Relaxed structures: P63/mmc Ta2AlC(0001) on P63/mmc BN(0001)

9 cells of Ta2AlC(0001) on 13 of BN(0001), with [2-1-10] along [7-5-20]; the film is strained by −2.0% and −2.0% in the plane and +1.8% along its normal. The learned potential PET-MAD placed the film on the substrate, for up to three pairs of terminations. DFT then relaxed up to 6 Å on each side of the interface, with the rest of the substrate held and the rest of the film rigid, and the same atoms of each slab alone.

The interface (18 Al, 78 B, 18 C, 78 N and 36 Ta atoms), relaxed in r2SCAN+rVV10:
228
Lattice="-2.5023 8.6682 0 -6.2557 -6.5011 0 0 0 44.8" pbc="T T F"
B -6.239 -5.056 6.994
N -6.239 -3.612 6.994
N -3.737 -3.611 6.994
B -4.988 -2.889 6.994
N -7.49 -1.444 6.994
N -4.988 -1.444 6.994
N -2.486 -1.444 6.994
B -6.239 -0.722 6.994
B -3.737 -0.722 6.994
B -1.234 -0.722 6.994
N -6.239 0.723 6.994
N -3.737 0.723 6.994
N -1.235 0.723 6.994
B -7.49 1.445 6.994
B -4.988 1.445 6.994
B -2.486 1.445 6.994
N -7.49 2.89 6.994
N -4.988 2.89 6.994
N -2.486 2.89 6.994
B -6.239 3.612 6.994
B -3.737 3.612 6.994
B -1.235 3.612 6.994
N -3.737 5.057 6.994
B -4.988 5.779 6.994
B -2.486 5.779 6.994
N -2.486 7.224 6.994
N -6.266 -5.066 10.317
B -6.265 -3.621 10.317
B -3.763 -3.621 10.317
N -5.014 -2.898 10.317
B -7.516 -1.454 10.317
B -5.014 -1.454 10.317
B -2.512 -1.454 10.317
N -6.266 -0.732 10.317
N -3.763 -0.732 10.317
N -1.261 -0.732 10.317
B -6.265 0.713 10.317
B -3.763 0.713 10.317
B -1.261 0.713 10.317
N -7.517 1.436 10.317
N -5.014 1.436 10.317
N -2.512 1.436 10.317
B -7.516 2.88 10.317
B -5.014 2.88 10.317
B -2.512 2.88 10.317
N -6.266 3.603 10.317
N -3.763 3.603 10.317
N -1.261 3.603 10.317
B -3.763 5.047 10.317
N -5.014 5.77 10.317
N -2.512 5.77 10.317
B -2.512 7.214 10.317
B -6.256 -5.056 13.686
N -6.256 -3.612 13.686
N -3.753 -3.612 13.686
B -5.005 -2.889 13.686
N -7.507 -1.445 13.686
N -5.005 -1.445 13.686
N -2.502 -1.445 13.686
B -6.256 -0.722 13.686
B -3.753 -0.722 13.686
B -1.251 -0.722 13.686
N -6.256 0.722 13.686
N -3.753 0.722 13.686
N -1.251 0.722 13.686
B -7.507 1.445 13.686
B -5.005 1.445 13.686
B -2.502 1.445 13.686
N -7.507 2.889 13.686
N -5.005 2.889 13.686
N -2.502 2.889 13.686
B -6.256 3.612 13.686
B -3.753 3.612 13.686
B -1.251 3.612 13.686
N -3.753 5.056 13.686
B -5.005 5.779 13.686
B -2.502 5.779 13.686
N -2.502 7.223 13.686
N -6.256 -5.056 16.922
B -6.256 -3.612 16.922
B -3.753 -3.612 16.922
N -5.005 -2.889 16.922
B -7.507 -1.445 16.922
B -5.005 -1.445 16.922
B -2.502 -1.445 16.922
N -6.256 -0.722 16.922
N -3.753 -0.722 16.922
N -1.251 -0.722 16.922
B -6.256 0.722 16.922
B -3.753 0.722 16.922
B -1.251 0.722 16.922
N -7.507 1.445 16.922
N -5.005 1.445 16.922
N -2.502 1.445 16.922
B -7.507 2.889 16.922
B -5.005 2.889 16.922
B -2.502 2.889 16.922
N -6.256 3.612 16.922
N -3.753 3.612 16.922
N -1.251 3.612 16.922
B -3.753 5.056 16.922
N -5.005 5.779 16.922
N -2.502 5.779 16.922
B -2.502 7.223 16.922
N -6.241 0.696 20.144
N -3.735 0.697 20.127
B -4.988 1.418 20.14
N -4.987 2.864 20.149
B -6.237 -5.083 20.192
N -6.239 -3.637 20.224
N -3.736 -3.635 20.206
B -4.987 -2.915 20.213
N -7.489 -1.47 20.223
N -4.987 -1.47 20.204
N -2.486 -1.47 20.204
B -6.239 -0.747 20.187
B -3.736 -0.746 20.172
B -1.234 -0.748 20.192
N -1.231 0.696 20.168
B -7.49 1.418 20.173
B -2.482 1.419 20.163
N -7.49 2.863 20.182
N -2.486 2.865 20.178
B -6.239 3.587 20.19
B -3.737 3.588 20.177
B -1.236 3.586 20.212
N -3.736 5.032 20.219
B -4.987 5.754 20.213
B -2.485 5.754 20.222
N -2.486 7.198 20.211
N -4.991 1.328 22.957
N -2.455 1.344 23.047
B -3.72 0.644 23.084
B -5.019 2.78 23.137
N -6.241 3.54 23.149
N -3.721 -0.742 23.433
B -6.178 0.598 23.375
B -1.225 0.654 23.447
B -7.431 2.777 23.443
B -2.54 2.752 23.396
N -6.176 -5.159 23.5
N -3.816 3.482 23.482
B -3.727 -3.734 23.639
B -4.943 -1.515 23.592
N -6.222 -0.875 23.58
N -7.396 1.317 23.588
N -1.3 3.437 23.612
B -6.269 -3.727 23.687
N -5.001 -2.983 23.73
N -1.168 -0.761 23.674
N -5.025 5.751 23.687
B -2.47 -1.45 23.81
N -2.504 5.649 23.775
B -7.503 -1.596 23.9
B -3.791 4.934 23.881
B -2.426 7.13 23.954
Ta -5.1 -4.669 25.923
Ta -5.929 -1.723 25.904
Ta -4.538 3.264 25.942
Ta -2.911 -2.614 25.962
Ta -0.981 -0.426 25.986
Ta -3.799 0.293 25.971
Ta -6.807 1.17 25.98
Ta -1.696 2.587 25.983
Ta -2.529 5.464 26.01
C -4.649 -3.017 27.181
C -5.487 -0.102 27.203
C -0.495 1.313 27.194
C -3.39 2.019 27.209
C -6.303 2.786 27.189
C -2.59 -0.867 27.281
C -1.29 4.216 27.259
C -4.22 4.898 27.285
C -2.152 7.122 27.3
Ta -6.305 -3.508 28.494
Ta -4.247 -1.359 28.498
Ta -7.137 -0.613 28.529
Ta -2.154 0.84 28.517
Ta -5.072 1.549 28.488
Ta -7.999 2.295 28.509
Ta -2.973 3.705 28.531
Ta -5.912 4.417 28.504
Ta -3.83 6.599 28.548
Al -5.065 -4.704 30.766
Al -2.98 -2.537 30.766
Al -5.899 -1.815 30.766
Al -0.895 -0.37 30.766
Al -3.814 0.353 30.766
Al -6.733 1.075 30.766
Al -1.729 2.52 30.766
Al -4.648 3.242 30.766
Al -2.563 5.409 30.766
Ta -6.317 -3.498 33.02
Ta -4.232 -1.331 33.02
Ta -7.152 -0.609 33.02
Ta -2.147 0.836 33.02
Ta -5.066 1.558 33.02
Ta -7.986 2.28 33.02
Ta -2.981 3.725 33.02
Ta -5.9 4.448 33.02
Ta -3.815 6.614 33.02
C -4.648 -3.018 34.313
C -2.563 -0.851 34.313
C -5.482 -0.128 34.313
C -0.477 1.316 34.313
C -3.397 2.039 34.313
C -6.316 2.761 34.313
C -1.312 4.206 34.313
C -4.231 4.928 34.313
C -2.146 7.095 34.313
Ta -5.066 -4.702 35.591
Ta -2.981 -2.535 35.591
Ta -5.9 -1.813 35.591
Ta -0.895 -0.368 35.591
Ta -3.815 0.354 35.591
Ta -6.734 1.077 35.591
Ta -1.73 2.521 35.591
Ta -4.649 3.244 35.591
Ta -2.564 5.411 35.591
Al -6.316 -3.502 37.836
Al -4.231 -1.335 37.836
Al -7.151 -0.612 37.836
Al -2.146 0.832 37.836
Al -5.065 1.555 37.836
Al -7.985 2.277 37.836
Al -2.98 3.722 37.836
Al -5.899 4.444 37.836
Al -3.814 6.611 37.836

The strained slab of P63/mmc Ta2AlC(0001) alone (18 Al, 18 C and 36 Ta atoms), relaxed in r2SCAN+rVV10:
72
Lattice="-2.5023 8.6682 0 -6.2557 -6.5011 0 0 0 25.6" pbc="T T F"
Ta -5.017 -4.779 6.903
Ta -2.932 -2.612 6.903
Ta -5.851 -1.89 6.903
Ta -0.847 -0.445 6.903
Ta -3.766 0.277 6.903
Ta -6.685 1 6.903
Ta -1.681 2.444 6.903
Ta -4.6 3.167 6.903
Ta -2.515 5.334 6.903
C -4.604 -3.111 8.146
C -2.519 -0.944 8.146
C -5.439 -0.222 8.146
C -0.434 1.223 8.146
C -3.353 1.945 8.146
C -6.273 2.668 8.146
C -1.268 4.112 8.146
C -4.187 4.835 8.146
C -2.102 7.002 8.146
Ta -6.276 -3.606 9.428
Ta -4.191 -1.439 9.428
Ta -7.11 -0.717 9.428
Ta -2.105 0.728 9.428
Ta -5.025 1.45 9.428
Ta -7.944 2.173 9.428
Ta -2.939 3.617 9.428
Ta -5.859 4.34 9.428
Ta -3.773 6.507 9.428
Al -5.022 -4.798 11.685
Al -2.936 -2.631 11.685
Al -5.856 -1.909 11.685
Al -0.851 -0.464 11.685
Al -3.77 0.258 11.685
Al -6.69 0.98 11.685
Al -1.685 2.425 11.685
Al -4.604 3.148 11.685
Al -2.519 5.315 11.685
Ta -6.274 -3.593 13.939
Ta -4.189 -1.426 13.939
Ta -7.108 -0.703 13.939
Ta -2.103 0.741 13.939
Ta -5.023 1.464 13.939
Ta -7.942 2.186 13.939
Ta -2.937 3.631 13.939
Ta -5.857 4.353 13.939
Ta -3.772 6.52 13.939
C -4.604 -3.112 15.233
C -2.519 -0.945 15.233
C -5.438 -0.223 15.233
C -0.434 1.222 15.233
C -3.353 1.944 15.233
C -6.272 2.667 15.233
C -1.268 4.111 15.233
C -4.187 4.834 15.233
C -2.102 7.001 15.233
Ta -5.022 -4.797 16.51
Ta -2.937 -2.629 16.51
Ta -5.857 -1.907 16.51
Ta -0.852 -0.462 16.51
Ta -3.771 0.26 16.51
Ta -6.691 0.982 16.51
Ta -1.686 2.427 16.51
Ta -4.605 3.149 16.51
Ta -2.52 5.316 16.51
Al -6.273 -3.596 18.756
Al -4.188 -1.429 18.756
Al -7.107 -0.707 18.756
Al -2.102 0.738 18.756
Al -5.022 1.46 18.756
Al -7.941 2.183 18.756
Al -2.937 3.627 18.756
Al -5.856 4.35 18.756
Al -3.771 6.517 18.756

The interface (18 Al, 78 B, 18 C, 78 N and 36 Ta atoms), relaxed in r2SCAN+rVV10:
228
Lattice="-2.5023 8.6682 0 -6.2557 -6.5011 0 0 0 46.08" pbc="T T F"
B -6.239 -5.056 6.97
N -6.239 -3.612 6.969
N -3.737 -3.611 6.969
B -4.988 -2.889 6.97
N -7.49 -1.444 6.969
N -4.988 -1.444 6.969
N -2.486 -1.444 6.969
B -6.239 -0.722 6.97
B -3.737 -0.722 6.97
B -1.234 -0.722 6.97
N -6.239 0.723 6.969
N -3.737 0.723 6.969
N -1.235 0.723 6.969
B -7.49 1.445 6.97
B -4.988 1.445 6.97
B -2.486 1.445 6.97
N -7.49 2.89 6.969
N -4.988 2.89 6.969
N -2.486 2.89 6.969
B -6.239 3.612 6.97
B -3.737 3.612 6.97
B -1.235 3.612 6.97
N -3.737 5.057 6.969
B -4.988 5.779 6.97
B -2.486 5.779 6.97
N -2.486 7.224 6.969
N -6.266 -5.066 10.293
B -6.265 -3.621 10.293
B -3.763 -3.621 10.293
N -5.014 -2.898 10.293
B -7.516 -1.454 10.293
B -5.014 -1.454 10.293
B -2.512 -1.454 10.293
N -6.266 -0.732 10.293
N -3.763 -0.732 10.293
N -1.261 -0.732 10.293
B -6.265 0.713 10.293
B -3.763 0.713 10.293
B -1.261 0.713 10.293
N -7.517 1.436 10.293
N -5.014 1.436 10.293
N -2.512 1.436 10.293
B -7.516 2.88 10.293
B -5.014 2.88 10.293
B -2.512 2.88 10.293
N -6.266 3.603 10.293
N -3.763 3.603 10.293
N -1.261 3.603 10.293
B -3.763 5.047 10.293
N -5.014 5.77 10.293
N -2.512 5.77 10.293
B -2.512 7.214 10.293
B -6.256 -5.056 13.661
N -6.256 -3.612 13.661
N -3.753 -3.612 13.661
B -5.005 -2.889 13.661
N -7.507 -1.445 13.661
N -5.005 -1.445 13.661
N -2.502 -1.445 13.661
B -6.256 -0.722 13.661
B -3.753 -0.722 13.661
B -1.251 -0.722 13.661
N -6.256 0.722 13.661
N -3.753 0.722 13.661
N -1.251 0.722 13.661
B -7.507 1.445 13.661
B -5.005 1.445 13.661
B -2.502 1.445 13.661
N -7.507 2.889 13.661
N -5.005 2.889 13.661
N -2.502 2.889 13.661
B -6.256 3.612 13.661
B -3.753 3.612 13.661
B -1.251 3.612 13.661
N -3.753 5.056 13.661
B -5.005 5.779 13.661
B -2.502 5.779 13.661
N -2.502 7.223 13.661
N -6.256 -5.056 16.897
B -6.256 -3.612 16.897
B -3.753 -3.612 16.897
N -5.005 -2.889 16.897
B -7.507 -1.445 16.897
B -5.005 -1.445 16.897
B -2.502 -1.445 16.897
N -6.256 -0.722 16.897
N -3.753 -0.722 16.897
N -1.251 -0.722 16.897
B -6.256 0.722 16.897
B -3.753 0.722 16.897
B -1.251 0.722 16.897
N -7.507 1.445 16.897
N -5.005 1.445 16.897
N -2.502 1.445 16.897
B -7.507 2.889 16.897
B -5.005 2.889 16.897
B -2.502 2.889 16.897
N -6.256 3.612 16.897
N -3.753 3.612 16.897
N -1.251 3.612 16.897
B -3.753 5.056 16.897
N -5.005 5.779 16.897
N -2.502 5.779 16.897
B -2.502 7.223 16.897
B -6.247 -5.051 20.2
N -6.247 -3.606 20.199
N -3.745 -3.606 20.198
B -4.996 -2.884 20.2
N -7.499 -1.439 20.2
N -4.997 -1.439 20.2
N -2.495 -1.44 20.199
B -6.248 -0.717 20.201
B -3.745 -0.717 20.2
B -1.244 -0.717 20.199
N -6.247 0.728 20.201
N -3.745 0.728 20.2
N -1.243 0.728 20.2
B -7.499 1.45 20.201
B -4.996 1.45 20.201
B -2.494 1.45 20.2
N -7.498 2.895 20.2
N -4.996 2.895 20.2
N -2.495 2.895 20.2
B -6.247 3.618 20.201
B -3.746 3.618 20.2
B -1.243 3.617 20.2
N -3.746 5.062 20.198
B -4.997 5.784 20.2
B -2.495 5.784 20.2
N -2.494 7.229 20.2
N -6.247 -5.051 23.476
B -6.247 -3.606 23.478
B -3.744 -3.606 23.467
N -4.995 -2.884 23.47
B -7.499 -1.439 23.483
B -4.996 -1.44 23.48
B -2.493 -1.44 23.468
N -6.247 -0.716 23.491
N -3.745 -0.718 23.473
N -1.242 -0.717 23.471
B -6.247 0.728 23.493
B -3.745 0.727 23.483
B -1.242 0.728 23.48
N -4.996 1.45 23.49
N -2.493 1.45 23.477
N -7.498 1.45 23.491
B -7.497 2.896 23.482
B -4.995 2.895 23.48
B -2.494 2.895 23.479
N -6.246 3.618 23.472
N -3.744 3.618 23.47
N -1.242 3.617 23.477
B -3.745 5.062 23.468
N -4.996 5.784 23.457
N -2.494 5.785 23.474
B -2.494 7.229 23.48
Al -5.814 -3.857 27.231
Al -3.724 -1.684 27.233
Al -6.642 -0.972 27.229
Al -1.642 0.481 27.232
Al -4.559 1.207 27.23
Al -7.487 1.922 27.23
Al -2.474 3.365 27.231
Al -5.402 4.09 27.233
Al -3.309 6.252 27.233
Ta -5.392 -2.155 29.494
Ta -3.307 0.013 29.495
Ta -6.226 0.734 29.492
Ta -1.222 2.179 29.495
Ta -4.141 2.902 29.495
Ta -7.061 3.624 29.496
Ta -2.055 5.068 29.494
Ta -4.975 5.791 29.494
Ta -2.89 7.957 29.494
C -6.228 -5.535 30.765
C -4.143 -3.367 30.765
C -7.062 -2.645 30.765
C -2.058 -1.2 30.765
C -4.977 -0.477 30.764
C -7.896 0.244 30.764
C -2.892 1.69 30.765
C -5.811 2.411 30.764
C -3.726 4.579 30.765
Ta -5.814 -3.858 32.046
Ta -3.728 -1.691 32.046
Ta -6.648 -0.969 32.046
Ta -1.643 0.476 32.046
Ta -4.563 1.198 32.046
Ta -7.482 1.92 32.046
Ta -2.477 3.365 32.046
Ta -5.397 4.087 32.046
Ta -3.311 6.255 32.046
Al -5.394 -2.16 34.304
Al -3.309 0.007 34.304
Al -6.228 0.729 34.304
Al -1.223 2.174 34.304
Al -4.143 2.896 34.304
Al -7.062 3.619 34.304
Al -2.058 5.063 34.304
Al -4.977 5.786 34.304
Al -2.892 7.953 34.304
Ta -5.81 -3.844 36.545
Ta -3.725 -1.677 36.545
Ta -6.644 -0.954 36.545
Ta -1.639 0.49 36.545
Ta -4.559 1.213 36.545
Ta -7.478 1.935 36.545
Ta -2.474 3.38 36.545
Ta -5.393 4.102 36.545
Ta -3.308 6.269 36.545
C -6.225 -5.529 37.845
C -4.14 -3.362 37.845
C -7.059 -2.639 37.845
C -2.054 -1.194 37.845
C -4.974 -0.472 37.845
C -7.893 0.25 37.845
C -2.888 1.695 37.845
C -5.808 2.417 37.845
C -3.723 4.584 37.845
Ta -5.393 -2.157 39.144
Ta -3.308 0.01 39.144
Ta -6.227 0.733 39.144
Ta -1.223 2.177 39.144
Ta -4.142 2.9 39.144
Ta -7.061 3.622 39.144
Ta -2.057 5.067 39.144
Ta -4.976 5.789 39.144
Ta -2.891 7.956 39.144

The strained slab of P63/mmc Ta2AlC(0001) alone (18 Al, 18 C and 36 Ta atoms), relaxed in r2SCAN+rVV10:
72
Lattice="-2.5023 8.6682 0 -6.2557 -6.5011 0 0 0 25.6" pbc="T T F"
Al -5.82 -3.865 6.847
Al -3.735 -1.698 6.847
Al -6.654 -0.975 6.847
Al -1.65 0.469 6.847
Al -4.569 1.191 6.847
Al -7.488 1.914 6.847
Al -2.484 3.358 6.847
Al -5.403 4.081 6.847
Al -3.318 6.248 6.847
Ta -5.399 -2.164 9.111
Ta -3.314 0.003 9.111
Ta -6.233 0.725 9.111
Ta -1.229 2.17 9.111
Ta -4.148 2.892 9.111
Ta -7.067 3.615 9.11
Ta -2.063 5.059 9.11
Ta -4.982 5.782 9.111
Ta -2.897 7.949 9.111
C -6.236 -5.543 10.383
C -4.15 -3.377 10.383
C -7.07 -2.654 10.383
C -2.065 -1.209 10.383
C -4.984 -0.487 10.383
C -7.904 0.235 10.383
C -2.899 1.68 10.383
C -5.819 2.402 10.382
C -3.733 4.569 10.383
Ta -5.821 -3.868 11.663
Ta -3.736 -1.701 11.663
Ta -6.655 -0.979 11.663
Ta -1.651 0.466 11.663
Ta -4.57 1.188 11.663
Ta -7.489 1.91 11.663
Ta -2.485 3.355 11.663
Ta -5.404 4.077 11.663
Ta -3.319 6.245 11.663
Al -5.401 -2.169 13.921
Al -3.316 -0.002 13.921
Al -6.235 0.72 13.921
Al -1.23 2.165 13.921
Al -4.15 2.887 13.921
Al -7.069 3.609 13.921
Al -2.064 5.054 13.921
Al -4.984 5.776 13.921
Al -2.899 7.944 13.921
Ta -5.817 -3.853 16.161
Ta -3.732 -1.686 16.161
Ta -6.651 -0.964 16.161
Ta -1.646 0.481 16.161
Ta -4.566 1.203 16.161
Ta -7.485 1.926 16.161
Ta -2.48 3.37 16.161
Ta -5.4 4.093 16.161
Ta -3.315 6.26 16.161
C -6.232 -5.538 17.462
C -4.146 -3.371 17.462
C -7.066 -2.648 17.462
C -2.061 -1.204 17.462
C -4.981 -0.481 17.462
C -7.9 0.241 17.462
C -2.895 1.686 17.462
C -5.815 2.408 17.462
C -3.729 4.575 17.462
Ta -5.4 -2.166 18.761
Ta -3.315 0.001 18.761
Ta -6.234 0.723 18.761
Ta -1.23 2.168 18.761
Ta -4.149 2.89 18.761
Ta -7.068 3.613 18.761
Ta -2.064 5.057 18.761
Ta -4.983 5.78 18.761
Ta -2.898 7.947 18.761
